Relaxed structures from a DFT study of an O vacancy near the interface of amorphous HfO2 on amorphous InGa3Zn2O8

They can include metastable forms and reference structures, such as a clean host or a free molecule. Learned potentials proposed many of the starting structures, and made any amorphous part.

A reaction's end (Ga30H2Hf40In10O159Zn20, charge +2), relaxed in r2SCAN:
261
Lattice="11 0 0 0 11 0 0 0 25.96" pbc="T T T"
O 6.222 8.382 0.004
Ga 0.847 4.953 0.101
O 0.598 1.398 0.506
Ga 1.806 9.294 0.488
O 0.668 7.874 0.605
O 4.275 10.954 0.669
O 4.412 5.733 0.841
O 10.202 5.83 0.936
O 3.428 8.405 0.918
Zn 4.739 1.864 0.989
In 9.543 2.428 0.954
H 1.704 5.473 1.431
O 7.682 9.824 1.405
Zn 7.205 0.762 1.739
O 7.229 5.899 1.711
Zn 7.025 7.913 1.754
In 9.77 9.906 1.827
H 1.321 3.629 1.942
O 1.012 10.255 1.911
Ga 4.487 9.68 2.038
Ga 1.452 1.197 2.147
Zn 5.672 4.61 2.063
O 6.138 2.634 2.158
Ga 0.159 6.988 2.224
O 3.198 1.898 2.282
O 9.386 7.83 2.371
O 9.317 0.898 2.458
O 8.835 3.613 2.528
In 3.381 6.717 2.494
O 0.778 3.12 2.56
Ga 8.898 5.451 2.558
O 5.229 8.027 2.841
O 5.782 10.979 3.002
O 1.588 7.74 3.109
O 4.308 4.929 3.498
O 10.617 5.724 3.51
O 3.321 10.008 3.462
Zn 7.475 2.8 3.621
Zn 3.185 3.292 3.615
Ga 1.45 9.584 3.721
Zn 4.104 0.745 3.805
O 1.184 0.757 4.024
O 10.32 9.704 4.033
Ga 0.398 4.21 4.099
O 8.181 6.069 4.261
In 10.093 0.853 4.499
In 9.085 7.971 4.505
Ga 6.79 10.622 4.495
Ga 5.426 7.896 4.699
O 7.114 8.85 4.701
O 2.074 4.436 4.79
O 3.473 7.072 4.832
O 8.024 0.989 4.929
O 10.39 3 5.041
O 6.577 3.563 5.09
O 3.65 2.006 5.163
Ga 3.709 5.302 5.323
Ga 7.217 5.19 5.529
O 1.627 9.377 5.589
O 5.795 6.371 5.675
O 5.839 0.273 5.936
In 1.881 1.155 6.045
Zn 5.058 2.887 6.208
Ga 2.796 8.136 6.179
O 9.797 7.875 6.435
O 4.636 8.703 6.377
O 10.831 0.348 6.536
Zn 0.005 9.338 6.689
Ga 7.476 1.116 6.778
Ga 10.493 3.386 6.845
O 4.159 4.527 6.92
O 7.949 5.207 7.24
Ga 4.803 10.383 7.158
O 1.106 2.62 7.325
O 10.573 5.144 7.296
O 3.076 0.008 7.387
Zn 5.722 7.206 7.416
O 6.33 2.325 7.567
O 9.107 2.318 7.551
Ga 9.15 6.619 7.623
O 2.091 7.442 7.71
O 8.364 10.742 7.726
Ga 9.954 0.632 8.215
O 7.456 7.666 8.181
Zn 0.96 5.898 8.298
O 0.425 9.843 8.641
O 5.869 10.463 8.611
In 7.715 3.623 8.673
Ga 7.494 9.426 8.849
Ga 4.239 4.667 8.86
O 4.598 6.661 8.892
Ga 2.236 10.341 8.921
Zn 1.814 2.66 9.038
Zn 5.5 1.55 9.208
O 3.813 2.855 9.16
O 10.246 6.918 9.198
Ga 2.905 7.402 9.461
O 3.537 9.193 9.538
O 6.051 4.625 9.625
O 2.413 5.478 9.603
O 1.985 0.778 9.982
O 9.941 1.018 10.034
Ga 10.754 8.718 10.016
O 7.218 2.056 10.067
O 8.974 9.351 10.107
In 6.35 6.65 10.223
O 8.893 4.178 10.422
O 6.454 8.838 10.466
O 1.392 7.881 10.586
Ga 9.591 5.884 10.669
Ga 4.903 9.893 10.709
O 4.878 0.712 10.806
O 1.161 3.152 10.761
Ga 8.335 0.942 11.015
Zn 0.522 0.467 11.158
In 3.348 2.001 11.233
O 8.19 6.885 11.163
Ga 1.87 4.811 11.434
Zn 7.237 3.488 11.543
O 3.58 4.042 11.663
O 0.003 5.338 11.679
Ga 7.984 8.821 11.682
O 0.097 9.617 11.842
O 5.086 6.706 11.874
In 10.288 3.155 12.016
O 7.722 10.685 12.203
O 4.534 9.371 12.405
O 8.36 2.118 12.493
Ga 4.753 5.081 12.533
Ga 1.16 8.059 12.49
O 10.988 1.302 12.824
O 2.126 6.339 12.814
O 2.817 0.941 12.935
O 6.256 4.141 12.977
Zn 5.717 8.067 13.212
O 1.304 3.739 13.324
O 10.605 7.428 13.391
O 7.617 8.247 13.368
Zn 10.37 10.414 13.463
Zn 3.471 10.226 13.647
O 9.719 4.211 13.798
Hf 0.254 5.541 13.864
Hf 7.42 0.817 14.087
Hf 1.57 1.958 14.103
O 2.12 8.634 14.057
O 4.295 5.248 14.369
Zn 8.936 7.474 14.535
O 5.733 2.031 14.696
Hf 3.184 6.934 14.709
O 8.921 10.684 14.737
Hf 5.731 4.021 15.04
O 4.922 7.953 14.975
O 0.519 10.786 15.051
O 8.475 2.147 15.334
O 6.125 10.624 15.273
O 1.658 5.683 15.363
O 3.046 2.467 15.489
O 3.301 10.59 15.538
O 7.313 5.081 15.59
O 10.064 5.976 15.601
O 0.42 2.178 15.77
Hf 9.118 4.111 15.789
Hf 9.939 0.851 16.113
Hf 4.599 1.003 16.103
O 7.944 7.903 16.148
Hf 1.564 9.468 16.146
Hf 6.162 8.87 16.427
O 2.697 7.681 16.6
O 10.987 8.124 16.701
O 5.403 3.941 17.028
O 10.943 4.128 17.036
Hf 1.826 3.006 17.143
Hf 0.673 6.221 17.068
O 5.466 7.183 17.55
O 10.097 10.391 17.517
O 5.93 1.201 17.622
O 8.429 4.27 17.706
Hf 9.124 8.502 17.732
Hf 6.833 5.625 17.796
O 9.5 1.828 17.901
O 3.48 1.877 17.884
O 4.934 9.707 17.949
O 7.477 9.7 17.913
O 2.132 10.111 17.895
O 2.172 4.837 18.017
Hf 3.678 8.081 18.426
O 1.031 1.835 18.582
O 8.224 6.847 18.674
Hf 5.256 2.845 18.793
Hf 10.042 3.641 18.88
O 10.74 5.763 18.898
O 1.64 7.512 18.974
Hf 6.361 10.92 19.212
Hf 10.013 0.411 19.277
Hf 2.624 0.52 19.305
O 6.049 4.773 19.424
O 10.115 8.435 19.544
O 3.829 6.478 19.693
O 6.879 2.093 19.808
Hf 1.759 5.621 19.909
O 4.584 0.931 20.005
O 3.221 9.41 20.096
O 8.3 10.802 20.136
O 8.82 4.517 20.238
O 0.742 10.789 20.161
O 4.142 3.444 20.414
O 0.688 3.922 20.356
Hf 9.442 6.491 20.419
O 9.812 2.085 20.492
Hf 0.954 8.774 20.48
O 6.094 9.725 20.957
O 2.311 1.602 21.157
Hf 4.722 5.315 21.155
Hf 7.61 3.244 21.268
O 0.387 6.8 21.259
O 8.026 7.667 21.325
Hf 0.518 2.319 21.545
O 2.638 5.589 21.743
Hf 8.05 9.617 21.808
Hf 4.322 9.026 21.857
O 10.195 9.532 21.899
Hf 4.175 1.986 21.953
O 6.606 4.871 21.995
O 5.27 7.156 22.073
O 2.245 8.446 22.158
O 9.118 5.668 22.444
O 6.189 2.111 22.506
O 4.162 10.943 22.521
O 4.199 3.94 22.881
Hf 7.222 6.636 22.925
O 8.635 2.814 22.98
Hf 1.602 6.762 23.036
O 0.432 3.47 23.176
O 0.373 0.949 23.273
O 7.245 8.648 23.545
O 8.598 10.771 23.513
Hf 10.587 10.168 23.706
Hf 9.608 4.37 23.895
O 0.217 8.204 23.878
O 4.22 8.899 24.032
O 3.132 1.722 24.058
Hf 7.05 2.121 24.375
O 3.062 6.312 24.415
O 0.267 5.798 24.464
Hf 3.888 10.854 24.542
O 5.76 5.878 24.55
O 6.021 0.258 24.661
Hf 1.24 2.168 24.703
Hf 4.103 4.42 24.746
O 8.466 6.396 24.709
O 1.875 10.33 24.962
O 8.083 3.748 25.234
Hf 7.453 9.922 25.171
Hf 4.585 7.41 25.336
Hf 10.129 7.371 25.32
O 5.401 2.96 25.392
O 2.293 3.821 25.499
O 9.578 9.402 25.537
O 10.682 3.515 25.569
Zn 7.204 5.356 25.823
O 8.099 1.114 25.921

A reaction's end (Ga30H2Hf40In10O159Zn20, charge +2), relaxed in r2SCAN:
261
Lattice="11 0 0 0 11 0 0 0 25.96" pbc="T T T"
O 6.121 8.372 0.012
O 8.182 1.428 0.058
O 0.555 1.49 0.399
Ga 1.812 9.568 0.586
O 0.617 6.276 0.686
O 4.44 10.992 0.692
O 3.339 8.514 0.937
O 0.211 8.633 0.863
Zn 4.826 1.898 1.04
O 4.316 5.877 0.972
In 9.747 2.524 1.185
O 7.845 9.722 1.276
Zn 7.376 0.643 1.645
H 2.58 4.744 1.647
Zn 7.043 7.937 1.726
O 7.21 5.958 1.776
In 9.863 9.89 1.867
H 1.953 4.477 1.964
Ga 1.456 1.425 2.149
Zn 5.602 4.762 2.1
Ga 4.543 9.758 2.06
O 1.248 10.555 2.056
O 3.229 1.951 2.3
O 5.883 2.866 2.33
Ga 0.22 7.091 2.308
O 9.339 7.56 2.428
O 9.316 0.851 2.497
O 0.497 2.954 2.513
O 8.681 3.719 2.57
In 3.426 6.892 2.64
Ga 8.792 5.536 2.827
O 5.947 0.079 2.944
O 5.266 8.113 2.881
O 1.628 7.896 3.123
O 10.671 5.597 3.288
Zn 7.33 2.861 3.622
Zn 3.31 3.377 3.572
O 4.312 5.076 3.607
O 3.506 10.06 3.593
Zn 4.2 0.861 3.804
Ga 1.596 9.787 3.798
Ga 0.38 4.065 3.965
O 10.3 9.706 3.987
O 1.242 0.79 4.192
In 10.132 0.909 4.527
O 8.289 6.101 4.52
Ga 6.846 10.711 4.502
In 9.081 8.06 4.582
O 2.025 4.393 4.729
O 7.132 8.932 4.716
Ga 5.444 7.992 4.76
O 3.435 7.116 4.914
O 8.06 1.059 4.966
O 10.333 3.04 5.08
O 3.704 2.102 5.176
O 6.611 3.608 5.205
Ga 3.563 5.323 5.364
O 1.609 9.395 5.628
Ga 7.18 5.24 5.676
O 5.828 6.484 5.732
O 5.845 0.34 5.92
In 1.919 1.319 6.103
Ga 2.787 8.194 6.249
Zn 5.05 2.98 6.258
O 4.627 8.778 6.409
O 9.796 7.964 6.506
O 10.827 0.413 6.607
Ga 7.475 1.214 6.784
Zn 0.016 9.417 6.754
Ga 10.46 3.482 6.851
O 4.106 4.603 6.953
Ga 4.802 10.475 7.148
O 10.54 5.232 7.321
O 3.073 0.085 7.404
O 1.09 2.753 7.355
O 7.913 5.272 7.376
Zn 5.689 7.292 7.469
O 6.301 2.369 7.613
O 9.087 2.401 7.586
Ga 9.135 6.689 7.671
O 2.083 7.472 7.76
O 8.326 10.828 7.759
Ga 9.916 0.721 8.235
O 7.445 7.739 8.195
Zn 0.942 5.939 8.333
O 5.834 10.505 8.629
In 7.687 3.656 8.732
O 0.444 9.852 8.688
Ga 4.2 4.701 8.896
O 4.578 6.701 8.927
Ga 7.476 9.49 8.86
Ga 2.234 10.386 8.928
Zn 1.78 2.701 9.072
Zn 5.479 1.576 9.234
O 3.784 2.881 9.173
O 10.232 6.956 9.252
Ga 2.893 7.438 9.506
O 2.398 5.496 9.632
O 3.518 9.232 9.558
O 6.005 4.645 9.675
O 1.965 0.815 9.996
Ga 10.742 8.74 10.04
O 9.933 1.059 10.061
O 7.203 2.07 10.096
O 8.957 9.396 10.122
In 6.33 6.674 10.235
O 8.875 4.195 10.471
O 6.433 8.864 10.472
O 1.386 7.885 10.623
Ga 9.573 5.902 10.705
Ga 4.888 9.925 10.712
O 4.873 0.743 10.841
O 1.134 3.172 10.795
Ga 8.323 0.946 11.026
Zn 0.512 0.465 11.173
In 3.329 2.015 11.247
O 8.167 6.907 11.174
Ga 1.852 4.828 11.451
Zn 7.228 3.485 11.575
O 3.555 4.046 11.688
O 10.984 5.348 11.707
Ga 7.961 8.838 11.681
O 5.05 6.715 11.878
O 0.07 9.614 11.853
In 10.268 3.151 12.022
O 7.691 10.693 12.207
O 4.51 9.383 12.4
O 8.341 2.11 12.516
Ga 4.744 5.084 12.532
Ga 1.133 8.049 12.507
O 10.955 1.293 12.838
O 2.103 6.324 12.833
O 2.777 0.927 12.925
O 6.25 4.16 12.989
Zn 5.691 8.08 13.192
O 1.277 3.727 13.354
O 10.582 7.416 13.413
O 7.589 8.261 13.368
Zn 10.32 10.401 13.458
Zn 3.429 10.214 13.638
O 9.693 4.194 13.809
Hf 0.23 5.521 13.885
Hf 7.391 0.805 14.077
Hf 1.545 1.941 14.105
O 2.1 8.617 14.056
O 4.273 5.226 14.37
Zn 8.914 7.46 14.511
O 5.703 2.01 14.673
Hf 3.163 6.909 14.7
O 8.875 10.649 14.738
Hf 5.705 3.994 15.032
O 4.901 7.925 14.951
O 0.469 10.735 15.041
O 6.082 10.599 15.237
O 8.455 2.118 15.336
O 1.645 5.662 15.376
O 3.031 2.444 15.485
O 3.247 10.577 15.53
O 7.297 5.04 15.605
O 10.049 5.937 15.622
O 0.413 2.115 15.787
Hf 9.104 4.071 15.8
Hf 9.909 0.808 16.103
Hf 4.572 0.965 16.082
O 7.918 7.83 16.127
Hf 1.532 9.437 16.135
Hf 6.146 8.839 16.372
O 2.694 7.67 16.582
O 10.969 8.081 16.686
O 5.368 3.914 17.01
O 10.937 4.08 17.035
Hf 1.814 2.949 17.147
Hf 0.656 6.18 17.075
O 5.463 7.167 17.532
O 10.077 10.348 17.506
O 5.931 1.185 17.576
O 8.423 4.227 17.723
Hf 9.107 8.453 17.692
Hf 6.838 5.607 17.759
O 7.464 9.666 17.845
O 3.463 1.811 17.872
O 9.492 1.793 17.89
O 4.908 9.702 17.862
O 2.058 10.082 17.898
O 2.165 4.768 18.023
Hf 3.685 8.048 18.391
O 1.012 1.804 18.617
O 8.231 6.8 18.65
Hf 5.261 2.814 18.757
Hf 10.042 3.6 18.887
O 10.744 5.688 18.914
O 1.634 7.436 18.923
Hf 6.35 10.877 19.131
Hf 10.005 0.378 19.256
Hf 2.615 0.468 19.303
O 6.034 4.751 19.375
O 10.109 8.351 19.486
O 3.827 6.455 19.666
O 6.883 2.054 19.778
Hf 1.763 5.554 19.897
O 4.594 0.874 19.969
O 3.233 9.385 20.031
O 8.287 10.733 20.082
O 0.703 10.737 20.193
O 8.834 4.475 20.263
O 4.137 3.385 20.364
O 0.684 3.878 20.434
Hf 9.428 6.447 20.428
Hf 0.945 8.706 20.395
O 9.805 2.037 20.486
O 6.053 9.594 20.795
Hf 4.762 5.259 21.08
O 2.33 1.53 21.167
O 0.401 6.755 21.242
Hf 7.649 3.14 21.268
O 7.922 7.528 21.283
Hf 0.525 2.237 21.558
O 2.673 5.521 21.714
Hf 7.941 9.492 21.69
Hf 4.318 8.937 21.814
O 10.098 9.25 21.831
Hf 4.245 1.896 21.892
O 6.623 4.799 21.948
O 2.27 8.406 22.036
O 5.229 7.058 22.07
O 6.237 2.061 22.489
O 9.072 5.665 22.492
O 4.326 10.841 22.485
O 4.261 3.883 22.805
O 8.739 2.676 22.938
Hf 7.195 6.52 22.96
Hf 1.683 6.732 22.967
O 0.444 0.724 23.165
O 0.463 3.201 23.334
O 8.489 10.703 23.319
O 7.052 8.565 23.42
Hf 10.457 10.058 23.532
Hf 9.632 4.296 23.844
O 3.355 1.644 23.932
O 0.536 8.304 23.993
O 4.114 8.838 24.038
O 0.257 5.753 24.166
Hf 7.135 2.124 24.367
O 3.032 6.184 24.441
Hf 4.121 10.811 24.531
Hf 1.454 1.772 24.62
Hf 4.181 4.325 24.641
O 5.723 5.875 24.617
O 6.167 0.213 24.694
O 7.836 3.999 24.809
O 8.578 6.605 24.857
Hf 7.457 9.697 25.032
O 2.09 10.67 25.118
O 9.461 9.276 25.177
Hf 10.385 7.384 25.302
O 5.424 2.907 25.383
O 2.342 3.632 25.384
Hf 4.472 7.368 25.396
Ga 0.976 4.779 25.682
O 10.325 3.964 25.773
Zn 7.302 5.47 25.874

A reaction's end (Ga30H2Hf40In10O159Zn20, charge +2), relaxed in r2SCAN:
261
Lattice="11 0 0 0 11 0 0 0 25.96" pbc="T T T"
O 6.136 8.411 0.044
O 0.421 1.327 0.492
Ga 1.772 9.457 0.513
H 2.861 3.092 0.715
O 4.401 10.931 0.671
O 4.468 5.773 0.838
In 9.506 2.46 0.912
Ga 0.924 4.481 0.863
O 10.696 5.914 0.867
O 0.254 8.414 0.852
O 3.321 8.413 0.874
Zn 4.967 1.779 0.99
O 7.85 9.674 1.349
H 1.986 5.501 1.717
O 7.251 5.877 1.738
Zn 7.062 7.862 1.73
Zn 7.375 0.567 1.763
In 9.893 9.842 1.823
Ga 4.508 9.639 2.009
O 1.194 10.441 2.013
Ga 1.377 1.369 2.14
O 3.186 1.986 2.131
Zn 5.658 4.665 2.077
O 6.052 2.746 2.236
O 0.749 3.256 2.339
Ga 0.123 7.055 2.329
O 9.311 0.872 2.434
O 8.824 3.671 2.516
In 3.344 6.695 2.492
O 9.263 7.605 2.496
Ga 8.814 5.509 2.802
O 5.211 8.005 2.82
O 5.881 10.996 2.947
O 1.59 7.817 3.1
Zn 3.196 3.342 3.515
O 4.314 4.972 3.529
O 10.614 5.684 3.524
O 3.448 10.029 3.509
Zn 7.458 2.82 3.6
Zn 4.154 0.82 3.692
Ga 1.568 9.648 3.712
O 1.177 0.913 4.044
Ga 0.401 4.121 3.981
O 10.291 9.698 3.973
In 10.086 0.853 4.488
O 8.164 6.077 4.458
Ga 6.768 10.648 4.519
In 9.016 8.031 4.578
Ga 5.362 7.901 4.694
O 7.046 8.869 4.728
O 2.05 4.377 4.755
O 3.417 7.073 4.842
O 8.021 0.997 4.931
O 10.355 3.006 5.007
O 3.672 2.042 5.074
O 6.605 3.545 5.132
Ga 3.642 5.292 5.324
Ga 7.129 5.185 5.643
O 1.618 9.42 5.567
O 5.73 6.393 5.706
O 5.807 0.332 5.924
In 1.889 1.281 6.022
Zn 5.042 2.886 6.182
Ga 2.756 8.155 6.178
O 4.586 8.741 6.368
O 10.823 0.383 6.533
O 9.778 7.938 6.477
Zn 0.013 9.384 6.696
Ga 7.468 1.181 6.769
Ga 10.452 3.438 6.798
O 4.118 4.515 6.913
Ga 4.764 10.431 7.131
O 1.069 2.693 7.319
O 7.888 5.243 7.332
O 10.516 5.187 7.287
O 3.045 0.081 7.369
Zn 5.673 7.28 7.423
O 9.079 2.36 7.536
O 6.297 2.353 7.58
Ga 9.114 6.655 7.637
O 2.037 7.47 7.702
O 8.332 10.792 7.724
Ga 9.931 0.672 8.2
O 7.421 7.716 8.161
Zn 0.914 5.917 8.292
O 0.405 9.871 8.642
O 5.827 10.482 8.589
In 7.684 3.636 8.707
Ga 4.205 4.679 8.849
Ga 7.461 9.468 8.834
O 4.554 6.684 8.882
Ga 2.211 10.39 8.899
Zn 1.765 2.693 9.038
Zn 5.471 1.559 9.2
O 3.769 2.871 9.157
O 10.214 6.941 9.21
Ga 2.863 7.429 9.447
O 3.498 9.223 9.511
O 6.001 4.639 9.639
O 2.371 5.497 9.587
O 1.95 0.81 9.979
O 9.921 1.047 10.026
Ga 10.724 8.742 10.009
O 7.186 2.066 10.081
O 8.941 9.383 10.097
In 6.312 6.667 10.205
O 8.864 4.189 10.449
O 6.416 8.858 10.449
O 1.365 7.899 10.582
Ga 9.559 5.9 10.679
Ga 4.862 9.908 10.693
O 4.844 0.724 10.794
O 1.128 3.178 10.769
Ga 8.316 0.947 11.005
O 8.152 6.905 11.145
Zn 0.494 0.482 11.16
In 3.324 2.026 11.218
Ga 1.842 4.845 11.419
Zn 7.225 3.49 11.569
O 3.545 4.065 11.657
O 10.976 5.36 11.682
Ga 7.946 8.837 11.664
O 0.062 9.63 11.829
O 5.064 6.716 11.868
In 10.275 3.159 12.019
O 7.684 10.699 12.193
O 4.487 9.378 12.387
O 8.355 2.114 12.494
Ga 4.735 5.088 12.52
Ga 1.133 8.072 12.482
O 10.988 1.309 12.842
O 2.094 6.353 12.804
O 2.818 0.97 12.932
O 6.219 4.131 12.986
Zn 5.685 8.085 13.192
O 1.281 3.758 13.34
O 10.578 7.446 13.393
O 7.585 8.264 13.352
Zn 10.335 10.413 13.453
Zn 3.438 10.238 13.64
O 9.691 4.22 13.787
Hf 0.225 5.553 13.863
O 2.098 8.642 14.044
Hf 7.401 0.824 14.075
Hf 1.583 1.986 14.103
O 4.258 5.256 14.353
Zn 8.916 7.505 14.515
O 5.722 2.026 14.701
Hf 3.16 6.944 14.691
O 8.878 10.673 14.73
Hf 5.666 4.011 15.045
O 4.901 7.957 14.958
O 0.449 10.718 15.051
O 8.481 2.143 15.32
O 6.092 10.62 15.257
O 1.636 5.701 15.354
O 3.067 2.502 15.492
O 3.244 10.615 15.53
O 7.261 5.067 15.588
O 10.038 5.97 15.601
O 0.468 2.095 15.798
Hf 9.074 4.117 15.772
Hf 9.921 0.828 16.102
Hf 4.587 0.985 16.105
O 7.927 7.891 16.133
Hf 1.535 9.454 16.145
Hf 6.145 8.865 16.401
O 2.693 7.689 16.587
O 10.967 8.102 16.709
O 5.369 3.934 17.035
O 10.928 4.096 17.006
Hf 0.649 6.197 17.064
Hf 1.823 2.972 17.159
O 5.455 7.189 17.541
O 10.059 10.375 17.517
O 5.933 1.202 17.613
O 8.409 4.257 17.694
Hf 9.103 8.48 17.724
Hf 6.817 5.621 17.783
O 3.464 1.834 17.886
O 9.494 1.816 17.887
O 4.901 9.727 17.895
O 7.45 9.679 17.901
O 2.063 10.103 17.907
O 2.153 4.807 18.019
Hf 3.673 8.078 18.408
O 1.014 1.821 18.628
O 8.215 6.827 18.662
Hf 5.256 2.834 18.793
Hf 10.029 3.628 18.861
O 10.732 5.731 18.896
O 1.633 7.482 18.952
Hf 6.355 10.912 19.189
Hf 9.999 0.406 19.267
Hf 2.622 0.486 19.317
O 6.027 4.774 19.407
O 10.1 8.4 19.53
O 3.827 6.486 19.684
O 6.887 2.091 19.8
Hf 1.752 5.596 19.908
O 4.593 0.922 19.997
O 3.227 9.422 20.06
O 8.296 10.766 20.131
O 8.808 4.509 20.21
O 0.693 10.773 20.22
O 4.132 3.427 20.409
O 0.673 3.903 20.38
Hf 9.431 6.468 20.427
Hf 0.941 8.735 20.442
O 9.785 2.078 20.484
O 6.059 9.677 20.904
Hf 4.733 5.311 21.128
O 2.327 1.559 21.163
Hf 7.646 3.221 21.271
O 0.393 6.777 21.253
O 7.973 7.599 21.313
Hf 0.529 2.266 21.512
O 2.656 5.543 21.725
Hf 7.97 9.563 21.779
Hf 4.2 1.976 21.939
Hf 4.293 8.991 21.852
O 10.131 9.311 21.938
O 6.602 4.841 21.977
O 5.231 7.118 22.109
O 2.257 8.412 22.068
O 9.072 5.603 22.443
O 6.217 2.089 22.488
O 4.178 10.922 22.505
O 4.248 3.933 22.876
Hf 7.238 6.569 22.944
O 8.687 2.792 22.973
Hf 1.657 6.728 23.033
O 0.525 3.34 23.201
O 0.322 0.854 23.252
O 8.505 10.791 23.409
O 7.143 8.598 23.507
Hf 10.523 10.067 23.655
Hf 9.751 4.348 23.891
O 3.164 1.76 24.029
O 4.117 8.888 24.05
O 0.586 8.321 24.099
O 0.199 5.834 24.154
Hf 7.158 2.031 24.319
O 3.096 6.176 24.429
Hf 3.968 10.876 24.526
O 6.047 0.236 24.6
O 5.822 5.828 24.584
Hf 1.227 1.954 24.683
Hf 4.249 4.393 24.725
O 8.548 6.399 24.762
Hf 7.448 9.829 25.119
O 1.954 10.621 25.084
O 9.436 9.222 25.224
O 8.238 3.674 25.279
Hf 10.307 7.273 25.279
Hf 4.549 7.386 25.346
O 5.526 2.921 25.352
O 10.852 3.545 25.583
O 8.1 1.037 25.93
O 2.501 3.6 25.905
Zn 7.324 5.287 25.853
